Relaxed structures: P63/mmc La(0001) on R32 Ni3Se2(11-20)

10 cells of La(0001) on 5 of Ni3Se2(11-20), with [11-20] along [2-201]; the film is strained by +4.5% and −3.1% in the plane and −0.8% along its normal. The learned potential PET-MAD placed the film on the substrate, for up to three pairs of terminations. DFT then relaxed up to 6 Å on each side of the interface, with the rest of the substrate held and the rest of the film rigid, and the same atoms of each slab alone.

The slab of R32 Ni3Se2(11-20) alone (60 Ni and 40 Se atoms), relaxed in r2SCAN+rVV10:
100
Lattice="-4.2866 5.8904 0 -12.3766 -11.7809 0 0 0 24" pbc="T T F"
Se -13.434 -10.317 6.928
Se -11.406 -7.365 6.928
Se -13.53 -4.427 6.928
Se -9.341 -4.427 6.928
Se -5.15 -4.427 6.928
Se -11.502 -1.474 6.928
Se -7.312 -1.474 6.928
Se -3.123 -1.474 6.928
Se -5.247 1.464 6.928
Se -3.219 4.416 6.928
Ni -11.359 -9.559 7.699
Ni -13.482 -8.121 7.704
Ni -9.292 -8.121 7.704
Ni -11.456 -3.669 7.699
Ni -7.266 -3.669 7.699
Ni -9.389 -2.23 7.704
Ni -5.199 -2.23 7.704
Ni -7.362 2.221 7.699
Ni -3.172 2.221 7.699
Ni -5.295 3.66 7.704
Ni -16.657 -5.894 8.465
Ni -12.467 -5.894 8.465
Ni -8.277 -5.894 8.465
Ni -8.373 -0.004 8.465
Ni -4.184 -0.004 8.465
Se -11.321 -10.272 9.943
Se -13.526 -7.405 9.946
Se -9.336 -7.405 9.946
Se -11.418 -4.381 9.943
Se -7.228 -4.381 9.943
Se -9.433 -1.515 9.946
Se -5.243 -1.515 9.946
Se -7.324 1.509 9.943
Se -3.135 1.509 9.943
Se -5.339 4.376 9.946
Ni -15.613 -6.62 10.684
Ni -11.423 -6.62 10.684
Ni -7.233 -6.62 10.684
Ni -13.519 -5.164 10.684
Ni -9.329 -5.164 10.684
Ni -7.329 -0.729 10.684
Ni -3.139 -0.729 10.684
Ni -9.426 0.726 10.684
Ni -5.236 0.726 10.684
Ni -1.046 0.726 10.684
Ni -12.421 -8.837 11.442
Ni -12.518 -2.946 11.442
Ni -8.328 -2.946 11.442
Ni -4.138 -2.946 11.442
Ni -4.234 2.944 11.442
Se -15.545 -7.323 12.903
Se -11.355 -7.323 12.903
Se -13.586 -4.461 12.902
Se -9.396 -4.461 12.902
Se -5.206 -4.461 12.902
Se -11.452 -1.432 12.903
Se -7.262 -1.432 12.903
Se -3.072 -1.432 12.903
Se -5.303 1.43 12.902
Se -1.113 1.43 12.902
Ni -11.369 -9.565 13.665
Ni -13.476 -8.11 13.666
Ni -9.286 -8.11 13.666
Ni -11.465 -3.674 13.665
Ni -7.275 -3.674 13.665
Ni -9.383 -2.219 13.666
Ni -5.193 -2.219 13.666
Ni -7.372 2.216 13.665
Ni -3.182 2.216 13.665
Ni -5.29 3.671 13.666
Ni -12.472 -5.892 14.341
Ni -8.282 -5.892 14.341
Ni -8.378 -0.002 14.341
Ni -4.188 -0.002 14.341
Ni -4.285 5.889 14.341
Se -11.262 -10.296 15.929
Se -13.585 -7.379 15.93
Se -9.395 -7.379 15.93
Se -11.359 -4.405 15.929
Se -7.169 -4.405 15.929
Se -9.492 -1.489 15.93
Se -5.302 -1.489 15.93
Se -7.266 1.485 15.929
Se -3.076 1.485 15.929
Se -5.398 4.401 15.93
Ni -15.636 -6.625 16.519
Ni -11.446 -6.625 16.519
Ni -7.256 -6.625 16.519
Ni -13.499 -5.16 16.519
Ni -9.309 -5.16 16.519
Ni -7.353 -0.734 16.519
Ni -3.163 -0.734 16.519
Ni -9.405 0.73 16.519
Ni -5.215 0.73 16.519
Ni -1.026 0.73 16.519
Ni -12.423 -8.838 17.075
Ni -12.52 -2.947 17.075
Ni -8.33 -2.947 17.075
Ni -4.139 -2.947 17.075
Ni -4.236 2.943 17.075

The strained slab of P63/mmc La(0001) alone (40 La atoms), relaxed in r2SCAN+rVV10:
40
Lattice="-4.2866 5.8904 0 -12.3766 -11.7809 0 0 0 21.6" pbc="T T F"
La -10.603 -9.162 6.103
La -12.754 -6.197 6.09
La -3.408 -0.971 6.453
La -5.559 1.993 6.453
La -14.05 -9.409 6.599
La -16.172 -6.435 6.575
La -8.578 -6.356 6.684
La -5.125 -4.258 6.688
La -10.713 -3.417 6.686
La -7.275 -1.281 6.689
La -10.7 -6.66 9.082
La -8.432 -3.751 9.076
La -12.839 -3.717 9.082
La -10.577 -0.814 9.074
La -3.727 1.191 9.254
La -5.861 4.143 9.255
La -12.285 -10.099 9.375
La -14.436 -7.151 9.376
La -5.295 -2.109 9.379
La -7.442 0.846 9.373
La -11.826 -8.04 12.348
La -8.065 -7.451 12.348
La -13.97 -5.095 12.348
La -10.208 -4.506 12.348
La -6.447 -3.917 12.348
La -8.59 -0.972 12.348
La -4.829 -0.383 12.348
La -1.068 0.206 12.348
La -6.972 2.562 12.348
La -3.211 3.151 12.348
La -13.76 -9.415 15.078
La -9.999 -8.826 15.078
La -15.903 -6.469 15.078
La -12.142 -5.88 15.078
La -8.381 -5.291 15.078
La -10.524 -2.346 15.078
La -6.763 -1.757 15.078
La -3.001 -1.168 15.078
La -8.906 1.188 15.078
La -5.145 1.777 15.078

The interface (40 La, 60 Ni and 40 Se atoms), relaxed in r2SCAN+rVV10:
140
Lattice="-4.2866 5.8904 0 -12.3766 -11.7809 0 0 0 35.84" pbc="T T F"
Ni -12.424 -8.834 7.134
Ni -12.521 -2.943 7.134
Ni -8.331 -2.943 7.134
Ni -4.141 -2.943 7.134
Ni -4.237 2.947 7.134
Se -15.552 -7.326 8.403
Se -11.362 -7.326 8.403
Se -13.578 -4.46 8.398
Se -9.388 -4.46 8.398
Se -5.198 -4.46 8.398
Se -11.459 -1.436 8.403
Se -7.269 -1.436 8.403
Se -3.079 -1.436 8.403
Se -5.294 1.43 8.398
Se -1.104 1.43 8.398
Ni -11.366 -9.564 9.203
Ni -13.478 -8.111 9.206
Ni -9.288 -8.111 9.206
Ni -11.462 -3.673 9.203
Ni -7.272 -3.673 9.203
Ni -9.384 -2.22 9.206
Ni -5.194 -2.22 9.206
Ni -7.369 2.217 9.203
Ni -3.179 2.217 9.203
Ni -5.291 3.67 9.206
Ni -12.47 -5.892 9.912
Ni -8.28 -5.892 9.912
Ni -8.377 -0.002 9.912
Ni -4.187 -0.002 9.912
Ni -4.283 5.889 9.912
Se -11.316 -10.265 11.411
Se -13.535 -7.408 11.412
Se -9.345 -7.408 11.412
Se -11.413 -4.374 11.411
Se -7.223 -4.374 11.411
Se -9.442 -1.517 11.412
Se -5.252 -1.517 11.412
Se -7.32 1.516 11.411
Se -3.13 1.516 11.411
Se -5.348 4.373 11.412
Ni -15.617 -6.619 12.138
Ni -11.427 -6.619 12.138
Ni -7.237 -6.619 12.138
Ni -13.52 -5.162 12.138
Ni -9.33 -5.162 12.138
Ni -7.334 -0.729 12.138
Ni -3.144 -0.729 12.138
Ni -9.427 0.729 12.138
Ni -5.237 0.729 12.138
Ni -1.047 0.729 12.138
Ni -12.425 -8.836 12.903
Ni -12.521 -2.945 12.903
Ni -8.332 -2.945 12.903
Ni -4.142 -2.945 12.903
Ni -4.238 2.945 12.903
Se -15.546 -7.328 14.403
Se -11.345 -7.337 14.393
Se -13.57 -4.494 14.352
Se -9.371 -4.495 14.355
Se -5.186 -4.489 14.36
Se -11.435 -1.445 14.393
Se -7.248 -1.443 14.398
Se -3.068 -1.438 14.403
Se -5.288 1.404 14.361
Se -1.102 1.402 14.358
Ni -11.368 -9.587 15.022
Ni -11.456 -3.699 15.017
Ni -7.269 -3.695 15.034
Ni -7.37 2.199 15.041
Ni -3.184 2.2 15.036
Ni -13.471 -8.124 15.175
Ni -9.27 -8.132 15.169
Ni -9.364 -2.239 15.172
Ni -5.179 -2.231 15.179
Ni -5.284 3.662 15.178
Ni -12.489 -5.939 15.877
Ni -8.294 -5.945 15.885
Ni -8.393 -0.049 15.89
Ni -4.21 -0.038 15.898
Ni -4.317 5.85 15.899
Se -11.31 -10.213 17.199
Se -11.395 -4.354 17.185
Se -7.209 -4.364 17.21
Se -7.314 1.541 17.223
Se -3.138 1.576 17.222
Se -13.452 -7.384 17.589
Se -9.227 -7.422 17.563
Se -9.32 -1.533 17.583
Se -5.148 -1.517 17.611
Se -5.276 4.401 17.621
Ni -9.317 -5.062 18.09
Ni -13.516 -5.03 18.067
Ni -9.415 0.832 18.093
Ni -5.233 0.856 18.103
Ni -1.051 0.893 18.095
Ni -11.374 -6.426 18.326
Ni -7.167 -6.448 18.345
Ni -7.273 -0.549 18.335
Ni -3.101 -0.51 18.328
Ni -15.595 -6.381 18.35
La -11.408 -8.872 19.693
La -11.355 -3.12 19.721
La -7.194 -3.104 19.746
La -7.356 2.857 19.739
La -3.214 2.904 19.732
La -9.228 -6.165 20.55
La -13.565 -5.888 20.591
La -9.36 -0.212 20.58
La -5.178 -0.09 20.613
La -1.021 0.034 20.642
La -12.44 -9.759 23.23
La -5.489 -2.377 23.239
La -6 3.975 23.238
La -14.656 -7.193 23.332
La -13.059 -3.263 23.305
La -9.297 -2.866 23.268
La -3.927 1.271 23.335
La -11.068 -6.229 23.441
La -7.74 0.743 23.412
La -7.295 -5.676 23.456
La -12.557 -7.776 26.316
La -8.796 -7.187 26.316
La -14.7 -4.83 26.316
La -10.939 -4.241 26.316
La -7.178 -3.652 26.316
La -3.417 -3.063 26.316
La -9.321 -0.707 26.316
La -5.56 -0.118 26.316
La -1.798 0.471 26.316
La -3.942 3.416 26.316
La -10.729 -8.561 29.046
La -12.873 -5.616 29.046
La -9.111 -5.027 29.046
La -5.35 -4.438 29.046
La -11.255 -2.081 29.046
La -7.493 -1.492 29.046
La -3.732 -0.903 29.046
La -5.875 2.042 29.046
La -2.114 2.631 29.046
La -4.257 5.576 29.046

The slab of R32 Ni3Se2(11-20) alone (60 Ni and 40 Se atoms), relaxed in r2SCAN+rVV10:
100
Lattice="-4.2866 5.8904 0 -12.3766 -11.7809 0 0 0 24" pbc="T T F"
Ni -12.424 -8.834 6.664
Ni -12.521 -2.943 6.664
Ni -8.331 -2.943 6.664
Ni -4.141 -2.943 6.664
Ni -4.237 2.947 6.664
Se -15.552 -7.326 7.933
Se -11.362 -7.326 7.933
Se -13.578 -4.46 7.928
Se -9.388 -4.46 7.928
Se -5.198 -4.46 7.928
Se -11.459 -1.436 7.933
Se -7.269 -1.436 7.933
Se -3.079 -1.436 7.933
Se -5.294 1.43 7.928
Se -1.104 1.43 7.928
Ni -11.366 -9.564 8.733
Ni -13.478 -8.111 8.736
Ni -9.288 -8.111 8.736
Ni -11.462 -3.673 8.733
Ni -7.272 -3.673 8.733
Ni -9.384 -2.22 8.736
Ni -5.194 -2.22 8.736
Ni -7.369 2.217 8.733
Ni -3.179 2.217 8.733
Ni -5.291 3.67 8.736
Ni -12.47 -5.892 9.441
Ni -8.28 -5.892 9.441
Ni -8.377 -0.002 9.441
Ni -4.187 -0.002 9.441
Ni -4.283 5.889 9.441
Se -11.316 -10.265 10.94
Se -13.535 -7.408 10.942
Se -9.345 -7.408 10.942
Se -11.413 -4.374 10.94
Se -7.223 -4.374 10.94
Se -9.442 -1.517 10.942
Se -5.252 -1.517 10.942
Se -7.32 1.516 10.94
Se -3.13 1.516 10.94
Se -5.348 4.373 10.942
Ni -15.617 -6.619 11.668
Ni -11.427 -6.619 11.668
Ni -7.237 -6.619 11.668
Ni -13.52 -5.162 11.668
Ni -9.33 -5.162 11.668
Ni -7.334 -0.729 11.668
Ni -3.144 -0.729 11.668
Ni -9.427 0.729 11.668
Ni -5.237 0.729 11.668
Ni -1.047 0.729 11.668
Ni -12.425 -8.836 12.433
Ni -12.521 -2.945 12.433
Ni -8.332 -2.945 12.433
Ni -4.142 -2.945 12.433
Ni -4.238 2.945 12.433
Se -15.536 -7.324 13.89
Se -11.346 -7.325 13.89
Se -13.603 -4.454 13.889
Se -9.413 -4.454 13.889
Se -5.223 -4.454 13.889
Se -11.443 -1.434 13.89
Se -7.253 -1.434 13.89
Se -3.063 -1.434 13.89
Se -5.32 1.437 13.889
Se -1.13 1.437 13.889
Ni -11.382 -9.559 14.678
Ni -13.47 -8.109 14.678
Ni -9.28 -8.109 14.678
Ni -11.479 -3.669 14.678
Ni -7.289 -3.669 14.678
Ni -9.376 -2.219 14.678
Ni -5.186 -2.219 14.678
Ni -7.385 2.222 14.678
Ni -3.195 2.222 14.678
Ni -5.283 3.672 14.678
Ni -12.475 -5.889 15.307
Ni -8.284 -5.889 15.307
Ni -8.381 0.002 15.307
Ni -4.191 0.002 15.307
Ni -0.001 0.002 15.307
Se -11.369 -10.224 16.962
Se -13.482 -7.441 16.962
Se -9.292 -7.441 16.962
Se -11.466 -4.334 16.963
Se -7.276 -4.334 16.962
Se -9.389 -1.551 16.962
Se -5.199 -1.55 16.962
Se -7.373 1.556 16.963
Se -3.183 1.557 16.963
Se -5.296 4.34 16.962
Ni -15.578 -6.591 17.355
Ni -11.388 -6.592 17.355
Ni -7.198 -6.592 17.355
Ni -13.56 -5.184 17.355
Ni -9.37 -5.184 17.355
Ni -7.295 -0.701 17.355
Ni -3.105 -0.701 17.355
Ni -9.466 0.707 17.355
Ni -5.276 0.707 17.355
Ni -1.087 0.707 17.355
